Relaxed surfaces of Cu3In (P63/mmc)

Miller indices refer to the conventional cell with roughly a = 5.5 Å, c = 4.3 Å. A slab's termination, or an adsorbate's site, needn't be the most stable one. Unless it was free, the lattice is the bulk crystal's, which may come from another functional.

A (10-10) slab (12 Cu and 4 In atoms), relaxed in RPBE:
16
Lattice="4.4061 0 0 0 5.6007 0 0 0 22.424" pbc="T T F"
In 3.305 0 7.145
Cu 3.305 2.8 7.453
Cu 1.102 1.517 8.005
Cu 1.102 4.084 8.005
Cu 3.305 1.473 9.617
Cu 3.305 4.128 9.617
Cu 1.102 2.8 10.307
In 1.102 0 10.357
Cu 3.305 0 12.117
In 3.305 2.8 12.067
Cu 1.102 1.328 12.807
Cu 1.102 4.273 12.807
Cu 3.305 1.283 14.419
Cu 3.305 4.317 14.419
Cu 1.102 0 14.971
In 1.102 2.8 15.279

A (10-10) slab with H added as an adsorbate (24 Cu, 1 H and 8 In atoms), relaxed in RPBE with the first 16 atoms held:
33
Lattice="4.4061 5.6007 0 -4.4061 5.6007 0 0 0 22.424" pbc="T T F"
In -1.102 5.601 5.895
In 3.305 5.601 5.895
Cu -1.102 2.8 6.203
Cu -1.102 8.401 6.203
Cu 1.102 1.517 6.755
Cu 1.102 4.084 6.755
Cu 1.102 7.118 6.755
Cu 1.102 9.685 6.755
Cu -1.102 1.473 8.367
Cu -1.102 4.128 8.367
Cu -1.102 7.073 8.367
Cu -1.102 9.729 8.367
Cu 1.102 2.8 9.057
In -3.305 5.601 9.107
In 1.102 5.601 9.107
Cu 1.102 8.401 9.057
In -1.099 2.798 10.845
Cu 3.301 5.601 10.823
In -1.099 8.403 10.845
Cu -1.099 5.601 10.88
Cu -3.31 4.291 11.536
Cu 1.106 4.287 11.544
Cu -3.31 6.911 11.536
Cu 1.106 6.915 11.544
Cu -1.192 4.318 13.187
Cu 3.245 4.327 13.188
Cu -1.192 6.883 13.187
Cu 3.245 6.874 13.188
Cu 0.987 5.601 13.709
Cu -3.38 5.601 13.754
In 1.04 2.827 13.986
In 1.04 8.375 13.986
H 3.76 5.601 14.266

A (10-10) slab with H added as an adsorbate (24 Cu, 1 H and 8 In atoms), relaxed in RPBE with the first 16 atoms held:
33
Lattice="4.4061 5.6007 0 -4.4061 5.6007 0 0 0 22.424" pbc="T T F"
In -1.102 5.601 5.895
In 3.305 5.601 5.895
Cu -1.102 2.8 6.203
Cu -1.102 8.401 6.203
Cu 1.102 1.517 6.755
Cu 1.102 4.084 6.755
Cu 1.102 7.118 6.755
Cu 1.102 9.685 6.755
Cu -1.102 1.473 8.367
Cu -1.102 4.128 8.367
Cu -1.102 7.073 8.367
Cu -1.102 9.729 8.367
Cu 1.102 2.8 9.057
In -3.305 5.601 9.107
In 1.102 5.601 9.107
Cu 1.102 8.401 9.057
In -1.102 2.805 10.846
Cu -1.102 5.606 10.805
In -1.102 8.408 10.845
Cu 3.305 5.607 10.874
Cu -3.301 4.299 11.547
Cu 1.098 4.299 11.547
Cu -3.301 6.915 11.544
Cu 1.098 6.915 11.544
Cu -1.102 4.325 13.162
Cu 3.305 4.336 13.191
Cu -1.102 6.893 13.163
Cu 3.305 6.881 13.193
Cu -3.286 5.61 13.745
Cu 1.083 5.61 13.745
In 1.102 2.809 13.984
In 1.101 8.41 13.984
H -1.102 5.609 14.271

A (10-10) slab with H added as an adsorbate (24 Cu, 1 H and 8 In atoms), relaxed in RPBE with the first 16 atoms held:
33
Lattice="4.4061 5.6007 0 -4.4061 5.6007 0 0 0 22.424" pbc="T T F"
In -1.102 5.601 5.895
In 3.305 5.601 5.895
Cu -1.102 2.8 6.203
Cu -1.102 8.401 6.203
Cu 1.102 1.517 6.755
Cu 1.102 4.084 6.755
Cu 1.102 7.118 6.755
Cu 1.102 9.685 6.755
Cu -1.102 1.473 8.367
Cu -1.102 4.128 8.367
Cu -1.102 7.073 8.367
Cu -1.102 9.729 8.367
Cu 1.102 2.8 9.057
In -3.305 5.601 9.107
In 1.102 5.601 9.107
Cu 1.102 8.401 9.057
In -1.102 2.8 10.797
In -1.102 8.401 10.797
Cu -1.109 5.601 10.901
Cu 3.312 5.601 10.901
Cu 1.102 4.271 11.541
Cu 1.102 6.93 11.541
Cu -3.305 4.299 11.603
Cu -3.305 6.902 11.603
Cu -1.082 4.287 13.157
Cu 3.285 4.287 13.157
Cu -1.082 6.914 13.157
Cu 3.285 6.914 13.157
Cu 1.102 5.601 13.705
Cu -3.305 5.601 13.825
In 1.102 2.788 14.045
In 1.102 8.414 14.045
H -3.305 5.601 15.356

A (10-10) slab (24 Cu and 8 In atoms), relaxed in RPBE with the first 16 atoms held:
32
Lattice="4.4061 5.6007 0 -4.4061 5.6007 0 0 0 22.424" pbc="T T F"
In -1.102 5.601 5.895
In 3.305 5.601 5.895
Cu -1.102 2.8 6.203
Cu -1.102 8.401 6.203
Cu 1.102 1.517 6.755
Cu 1.102 4.084 6.755
Cu 1.102 7.118 6.755
Cu 1.102 9.685 6.755
Cu -1.102 1.473 8.367
Cu -1.102 4.128 8.367
Cu -1.102 7.073 8.367
Cu -1.102 9.729 8.367
Cu 1.102 2.8 9.057
In -3.305 5.601 9.107
In 1.102 5.601 9.107
Cu 1.102 8.401 9.057
In -1.101 2.801 10.818
In -1.101 8.401 10.818
Cu -1.101 5.601 10.864
Cu 3.305 5.601 10.861
Cu -3.305 4.276 11.564
Cu 1.102 4.275 11.564
Cu -3.305 6.926 11.564
Cu 1.102 6.926 11.564
Cu -1.112 4.316 13.167
Cu 3.295 4.316 13.166
Cu -1.112 6.885 13.167
Cu 3.295 6.886 13.166
Cu -3.315 5.601 13.737
Cu 1.09 5.601 13.736
In 1.089 2.8 14.038
In 1.089 8.401 14.038

A (10-10) slab with CH3 added as an adsorbate (1 C, 24 Cu, 3 H and 8 In atoms), relaxed in RPBE with the first 16 atoms held:
36
Lattice="4.4061 5.6007 0 -4.4061 5.6007 0 0 0 22.424" pbc="T T F"
In -1.102 5.601 5.895
In 3.305 5.601 5.895
Cu -1.102 2.8 6.203
Cu -1.102 8.401 6.203
Cu 1.102 1.517 6.755
Cu 1.102 4.084 6.755
Cu 1.102 7.118 6.755
Cu 1.102 9.685 6.755
Cu -1.102 1.473 8.367
Cu -1.102 4.128 8.367
Cu -1.102 7.073 8.367
Cu -1.102 9.729 8.367
Cu 1.102 2.8 9.057
In -3.305 5.601 9.107
In 1.102 5.601 9.107
Cu 1.102 8.401 9.057
In -1.1 2.799 10.798
In -1.103 8.4 10.799
Cu -1.101 5.599 10.853
Cu 3.304 5.599 10.853
Cu -3.305 4.265 11.523
Cu 1.101 6.933 11.526
Cu 1.102 4.22 11.663
Cu -3.304 6.979 11.662
Cu -1.082 4.304 13.146
Cu 3.287 4.304 13.148
Cu -1.119 6.893 13.148
Cu 3.324 6.894 13.146
Cu -3.303 5.552 13.699
Cu 1.103 5.645 13.702
In 1.104 8.399 14.024
In 1.102 2.798 14.303
C 1.091 2.793 16.532
H 0.642 1.855 16.881
H 2.125 2.873 16.886
H 0.503 3.648 16.885

A (10-10) slab with CH3 added as an adsorbate (1 C, 24 Cu, 3 H and 8 In atoms), relaxed in RPBE with the first 16 atoms held:
36
Lattice="4.4061 5.6007 0 -4.4061 5.6007 0 0 0 22.424" pbc="T T F"
In -1.102 5.601 5.895
In 3.305 5.601 5.895
Cu -1.102 2.8 6.203
Cu -1.102 8.401 6.203
Cu 1.102 1.517 6.755
Cu 1.102 4.084 6.755
Cu 1.102 7.118 6.755
Cu 1.102 9.685 6.755
Cu -1.102 1.473 8.367
Cu -1.102 4.128 8.367
Cu -1.102 7.073 8.367
Cu -1.102 9.729 8.367
Cu 1.102 2.8 9.057
In -3.305 5.601 9.107
In 1.102 5.601 9.107
Cu 1.102 8.401 9.057
In -1.095 2.801 10.803
In -1.108 8.402 10.803
Cu -1.111 5.604 10.876
Cu 3.314 5.604 10.876
Cu 1.102 4.283 11.523
Cu 1.102 6.933 11.512
Cu -3.305 4.316 11.648
Cu -3.305 6.865 11.668
Cu -1.103 4.311 13.147
Cu 3.306 4.311 13.147
Cu -1.108 6.898 13.152
Cu 3.311 6.898 13.152
Cu 1.102 5.606 13.687
In 1.102 2.837 14.001
Cu -3.305 5.586 14.044
In 1.102 8.37 13.996
C -3.305 5.551 16.071
H 0.201 0.473 16.419
H -2.404 6.074 16.419
H -3.305 4.534 16.48
